Relaxed structures: HfZn2Ge

In HfZn2Ge, every Hf atom was replaced by Sc, Ti or Zr. Each began in the structure of HfZn2Ge, and the atoms and the lattice relaxed within its symmetry.

HfZn2Ge (P4/mmm), relaxed in r2SCAN (our DFT code):
{"group": "P4/mmm", "cell": {"a": 3.934, "c": 4.153}, "sites": [["Ge", "1c", 0.5, 0.5, 0], ["Hf", "1a", 0, 0, 0], ["Zn", "2e", 0, 0.5, 0.5]]}

HfZn2Ge (P4/mmm), relaxed in LDA (GPAW):
{"group": "P4/mmm", "cell": {"a": 3.87, "c": 4.078}, "sites": [["Ge", "1c", 0.5, 0.5, 0], ["Hf", "1a", 0, 0, 0], ["Zn", "2e", 0, 0.5, 0.5]]}

HfZn2Ge (P4/mmm), relaxed in SCAN+rVV10 (VASP):
{"group": "P4/mmm", "cell": {"a": 3.901, "c": 4.088}, "sites": [["Ge", "1c", 0.5, 0.5, 0], ["Hf", "1a", 0, 0, 0], ["Zn", "2e", 0, 0.5, 0.5]]}

HfZn2Ge (P4/mmm), relaxed in r2SCAN+SOC (our DFT code):
{"group": "P4/mmm", "cell": {"a": 3.93, "c": 4.151}, "sites": [["Ge", "1c", 0.5, 0.5, 0], ["Hf", "1a", 0, 0, 0], ["Zn", "2e", 0, 0.5, 0.5]]}

HfZn2Ge (P4/mmm), relaxed in HSE06 (our DFT code):
{"group": "P4/mmm", "cell": {"a": 3.96, "c": 4.172}, "sites": [["Ge", "1c", 0.5, 0.5, 0], ["Hf", "1a", 0, 0, 0], ["Zn", "2e", 0, 0.5, 0.5]]}

ScZn2Ge (P4/mmm), relaxed in LDA (GPAW):
{"group": "P4/mmm", "cell": {"a": 3.864, "c": 4.102}, "sites": [["Ge", "1c", 0.5, 0.5, 0], ["Sc", "1a", 0, 0, 0], ["Zn", "2e", 0, 0.5, 0.5]]}

ScZn2Ge (P4/mmm), relaxed in SCAN+rVV10 (VASP):
{"group": "P4/mmm", "cell": {"a": 3.921, "c": 4.123}, "sites": [["Ge", "1c", 0.5, 0.5, 0], ["Sc", "1a", 0, 0, 0], ["Zn", "2e", 0, 0.5, 0.5]]}

TiZn2Ge (P4/mmm), relaxed in r2SCAN (our DFT code):
{"group": "P4/mmm", "cell": {"a": 3.815, "c": 4.037}, "sites": [["Ge", "1c", 0.5, 0.5, 0], ["Ti", "1a", 0, 0, 0], ["Zn", "2e", 0, 0.5, 0.5]]}

TiZn2Ge (P4/mmm), relaxed in LDA (GPAW):
{"group": "P4/mmm", "cell": {"a": 3.746, "c": 3.964}, "sites": [["Ge", "1c", 0.5, 0.5, 0], ["Ti", "1a", 0, 0, 0], ["Zn", "2e", 0, 0.5, 0.5]]}

TiZn2Ge (P4/mmm), relaxed in SCAN+rVV10 (VASP):
{"group": "P4/mmm", "cell": {"a": 3.791, "c": 4.001}, "sites": [["Ge", "1c", 0.5, 0.5, 0], ["Ti", "1a", 0, 0, 0], ["Zn", "2e", 0, 0.5, 0.5]]}

TiZn2Ge (P4/mmm), relaxed in r2SCAN+SOC (our DFT code):
{"group": "P4/mmm", "cell": {"a": 3.815, "c": 4.034}, "sites": [["Ge", "1c", 0.5, 0.5, 0], ["Ti", "1a", 0, 0, 0], ["Zn", "2e", 0, 0.5, 0.5]]}

TiZn2Ge (P4/mmm), relaxed in HSE06 (our DFT code):
{"group": "P4/mmm", "cell": {"a": 3.831, "c": 4.049}, "sites": [["Ge", "1c", 0.5, 0.5, 0], ["Ti", "1a", 0, 0, 0], ["Zn", "2e", 0, 0.5, 0.5]]}

ZrZn2Ge (P4/mmm), relaxed in r2SCAN (our DFT code):
{"group": "P4/mmm", "cell": {"a": 3.961, "c": 4.183}, "sites": [["Ge", "1c", 0.5, 0.5, 0], ["Zn", "2e", 0, 0.5, 0.5], ["Zr", "1a", 0, 0, 0]]}

ZrZn2Ge (P4/mmm), relaxed in LDA (GPAW):
{"group": "P4/mmm", "cell": {"a": 3.887, "c": 4.103}, "sites": [["Ge", "1c", 0.5, 0.5, 0], ["Zn", "2e", 0, 0.5, 0.5], ["Zr", "1a", 0, 0, 0]]}

ZrZn2Ge (P4/mmm), relaxed in SCAN+rVV10 (VASP):
{"group": "P4/mmm", "cell": {"a": 3.937, "c": 4.12}, "sites": [["Ge", "1c", 0.5, 0.5, 0], ["Zn", "2e", 0, 0.5, 0.5], ["Zr", "1a", 0, 0, 0]]}

ZrZn2Ge (P4/mmm), relaxed in r2SCAN+SOC (our DFT code):
{"group": "P4/mmm", "cell": {"a": 3.959, "c": 4.184}, "sites": [["Ge", "1c", 0.5, 0.5, 0], ["Zn", "2e", 0, 0.5, 0.5], ["Zr", "1a", 0, 0, 0]]}

ZrZn2Ge (P4/mmm), relaxed in HSE06 (our DFT code):
{"group": "P4/mmm", "cell": {"a": 3.97, "c": 4.2}, "sites": [["Ge", "1c", 0.5, 0.5, 0], ["Zn", "2e", 0, 0.5, 0.5], ["Zr", "1a", 0, 0, 0]]}

TiZn2Ge (P4/mmm), held on the lattice of HfZn2Ge, relaxed in r2SCAN (our DFT code):
{"group": "P4/mmm", "cell": {"a": 3.934, "c": 4.153}, "sites": [["Ge", "1c", 0.5, 0.5, 0], ["Ti", "1a", 0, 0, 0], ["Zn", "2e", 0, 0.5, 0.5]]}

TiZn2Ge (P4/mmm), held on the lattice of HfZn2Ge, relaxed in PBEsol (our DFT code):
{"group": "P4/mmm", "cell": {"a": 3.907, "c": 4.14}, "sites": [["Ge", "1c", 0.5, 0.5, 0], ["Ti", "1a", 0, 0, 0], ["Zn", "2e", 0, 0.5, 0.5]]}

TiZn2Ge (P4/mmm), held on the lattice of HfZn2Ge, relaxed in LDA (GPAW):
{"group": "P4/mmm", "cell": {"a": 3.87, "c": 4.078}, "sites": [["Ge", "1c", 0.5, 0.5, 0], ["Ti", "1a", 0, 0, 0], ["Zn", "2e", 0, 0.5, 0.5]]}

TiZn2Ge (P4/mmm), held on the lattice of HfZn2Ge, relaxed in SCAN+rVV10 (VASP):
{"group": "P4/mmm", "cell": {"a": 3.901, "c": 4.088}, "sites": [["Ge", "1c", 0.5, 0.5, 0], ["Ti", "1a", 0, 0, 0], ["Zn", "2e", 0, 0.5, 0.5]]}

TiZn2Ge (P4/mmm), held on the lattice of HfZn2Ge, relaxed in r2SCAN+SOC (our DFT code):
{"group": "P4/mmm", "cell": {"a": 3.93, "c": 4.151}, "sites": [["Ge", "1c", 0.5, 0.5, 0], ["Ti", "1a", 0, 0, 0], ["Zn", "2e", 0, 0.5, 0.5]]}

TiZn2Ge (P4/mmm), held on the lattice of HfZn2Ge, relaxed in HSE06 (our DFT code):
{"group": "P4/mmm", "cell": {"a": 3.96, "c": 4.173}, "sites": [["Ge", "1c", 0.5, 0.5, 0], ["Ti", "1a", 0, 0, 0], ["Zn", "2e", 0, 0.5, 0.5]]}
